Relaxed structures: TiCu3S4

In TiCu3S4, every Ti atom was replaced by Zr or Hf. Each began in the structure of TiCu3S4, and the atoms and the lattice relaxed within its symmetry.

TiCu3S4 (P-43m), relaxed in LDA (VASP):
{"group": "P-43m", "cell": {"a": 5.293}, "sites": [["Cu", "3c", 0, 0.5, 0.5], ["S", "4e", 0.2537, 0.2537, 0.2537], ["Ti", "1b", 0.5, 0.5, 0.5]]}

TiCu3S4 (P-43m), relaxed in r2SCAN+SOC (our DFT code):
{"group": "P-43m", "cell": {"a": 5.442}, "sites": [["Cu", "3c", 0, 0.5, 0.5], ["S", "4e", 0.2595, 0.2595, 0.2595], ["Ti", "1b", 0.5, 0.5, 0.5]]}

TiCu3S4 (P-43m), relaxed in HSE12s+SOC (our DFT code):
{"group": "P-43m", "cell": {"a": 5.573}, "sites": [["Cu", "3c", 0, 0.5, 0.5], ["S", "4e", 0.2682, 0.2682, 0.2682], ["Ti", "1b", 0.5, 0.5, 0.5]]}

TiCu3S4 (P-43m), relaxed in optB88-vdW (CP2K):
{"group": "P-43m", "cell": {"a": 5.478}, "sites": [["Cu", "3c", 0, 0.5, 0.5], ["S", "4e", 0.2576, 0.2576, 0.2576], ["Ti", "1b", 0.5, 0.5, 0.5]]}

ZrCu3S4 (P-43m), relaxed in SOGGA (VASP):
{"group": "P-43m", "cell": {"a": 5.439}, "sites": [["Cu", "3c", 0, 0.5, 0.5], ["S", "4e", 0.2464, 0.2464, 0.2464], ["Zr", "1b", 0.5, 0.5, 0.5]]}

ZrCu3S4 (P-43m), relaxed in r2SCAN+SOC (our DFT code):
{"group": "P-43m", "cell": {"a": 5.545}, "sites": [["Cu", "3c", 0, 0.5, 0.5], ["S", "4e", 0.2506, 0.2506, 0.2506], ["Zr", "1b", 0.5, 0.5, 0.5]]}

ZrCu3S4 (P-43m), relaxed in HSE06 (our DFT code):
{"group": "P-43m", "cell": {"a": 5.65}, "sites": [["Cu", "3c", 0, 0.5, 0.5], ["S", "4e", 0.2573, 0.2573, 0.2573], ["Zr", "1b", 0.5, 0.5, 0.5]]}

ZrCu3S4 (P-43m), relaxed in HSE12s+SOC (our DFT code):
{"group": "P-43m", "cell": {"a": 5.682}, "sites": [["Cu", "3c", 0, 0.5, 0.5], ["S", "4e", 0.2592, 0.2592, 0.2592], ["Zr", "1b", 0.5, 0.5, 0.5]]}

ZrCu3S4 (P-43m), relaxed in optB88-vdW (CP2K):
{"group": "P-43m", "cell": {"a": 5.573}, "sites": [["Cu", "3c", 0, 0.5, 0.5], ["S", "4e", 0.2483, 0.2483, 0.2483], ["Zr", "1b", 0.5, 0.5, 0.5]]}

HfCu3S4 (P-43m), relaxed in PBEsol (our DFT code):
{"group": "P-43m", "cell": {"a": 5.457}, "sites": [["Cu", "3c", 0, 0.5, 0.5], ["Hf", "1b", 0.5, 0.5, 0.5], ["S", "4e", 0.2489, 0.2489, 0.2489]]}

HfCu3S4 (P-43m), relaxed in SOGGA (VASP):
{"group": "P-43m", "cell": {"a": 5.427}, "sites": [["Cu", "3c", 0, 0.5, 0.5], ["Hf", "1b", 0.5, 0.5, 0.5], ["S", "4e", 0.2476, 0.2476, 0.2476]]}

HfCu3S4 (P-43m), relaxed in LDA (VASP):
{"group": "P-43m", "cell": {"a": 5.374}, "sites": [["Cu", "3c", 0, 0.5, 0.5], ["Hf", "1b", 0.5, 0.5, 0.5], ["S", "4e", 0.2458, 0.2458, 0.2458]]}

HfCu3S4 (P-43m), relaxed in r2SCAN+SOC (our DFT code):
{"group": "P-43m", "cell": {"a": 5.529}, "sites": [["Cu", "3c", 0, 0.5, 0.5], ["Hf", "1b", 0.5, 0.5, 0.5], ["S", "4e", 0.2521, 0.2521, 0.2521]]}

HfCu3S4 (P-43m), relaxed in HSE06 (our DFT code):
{"group": "P-43m", "cell": {"a": 5.645}, "sites": [["Cu", "3c", 0, 0.5, 0.5], ["Hf", "1b", 0.5, 0.5, 0.5], ["S", "4e", 0.2585, 0.2585, 0.2585]]}

HfCu3S4 (P-43m), relaxed in HSE12s+SOC (our DFT code):
{"group": "P-43m", "cell": {"a": 5.677}, "sites": [["Cu", "3c", 0, 0.5, 0.5], ["Hf", "1b", 0.5, 0.5, 0.5], ["S", "4e", 0.2603, 0.2603, 0.2603]]}

HfCu3S4 (P-43m), relaxed in optB88-vdW (CP2K):
{"group": "P-43m", "cell": {"a": 5.56}, "sites": [["Cu", "3c", 0, 0.5, 0.5], ["Hf", "1b", 0.5, 0.5, 0.5], ["S", "4e", 0.2504, 0.2504, 0.2504]]}

ZrCu3S4 (P-43m), held on the lattice of TiCu3S4, relaxed in r2SCAN (our DFT code):
{"group": "P-43m", "cell": {"a": 5.445}, "sites": [["Cu", "3c", 0, 0.5, 0.5], ["S", "4e", 0.2456, 0.2456, 0.2456], ["Zr", "1b", 0.5, 0.5, 0.5]]}

ZrCu3S4 (P-43m), held on the lattice of TiCu3S4, relaxed in PBEsol (our DFT code):
{"group": "P-43m", "cell": {"a": 5.369}, "sites": [["Cu", "3c", 0, 0.5, 0.5], ["S", "4e", 0.2424, 0.2424, 0.2424], ["Zr", "1b", 0.5, 0.5, 0.5]]}

ZrCu3S4 (P-43m), held on the lattice of TiCu3S4, relaxed in SOGGA (VASP):
{"group": "P-43m", "cell": {"a": 5.341}, "sites": [["Cu", "3c", 0, 0.5, 0.5], ["S", "4e", 0.2412, 0.2412, 0.2412], ["Zr", "1b", 0.5, 0.5, 0.5]]}

ZrCu3S4 (P-43m), held on the lattice of TiCu3S4, relaxed in LDA (VASP):
{"group": "P-43m", "cell": {"a": 5.293}, "sites": [["Cu", "3c", 0, 0.5, 0.5], ["S", "4e", 0.2392, 0.2392, 0.2392], ["Zr", "1b", 0.5, 0.5, 0.5]]}

ZrCu3S4 (P-43m), held on the lattice of TiCu3S4, relaxed in r2SCAN+SOC (our DFT code):
{"group": "P-43m", "cell": {"a": 5.442}, "sites": [["Cu", "3c", 0, 0.5, 0.5], ["S", "4e", 0.2455, 0.2455, 0.2455], ["Zr", "1b", 0.5, 0.5, 0.5]]}

ZrCu3S4 (P-43m), held on the lattice of TiCu3S4, relaxed in HSE06 (our DFT code):
{"group": "P-43m", "cell": {"a": 5.543}, "sites": [["Cu", "3c", 0, 0.5, 0.5], ["S", "4e", 0.2519, 0.2519, 0.2519], ["Zr", "1b", 0.5, 0.5, 0.5]]}

ZrCu3S4 (P-43m), held on the lattice of TiCu3S4, relaxed in HSE12s+SOC (our DFT code):
{"group": "P-43m", "cell": {"a": 5.573}, "sites": [["Cu", "3c", 0, 0.5, 0.5], ["S", "4e", 0.254, 0.254, 0.254], ["Zr", "1b", 0.5, 0.5, 0.5]]}

ZrCu3S4 (P-43m), held on the lattice of TiCu3S4, relaxed in optB88-vdW (CP2K):
{"group": "P-43m", "cell": {"a": 5.478}, "sites": [["Cu", "3c", 0, 0.5, 0.5], ["S", "4e", 0.2435, 0.2435, 0.2435], ["Zr", "1b", 0.5, 0.5, 0.5]]}
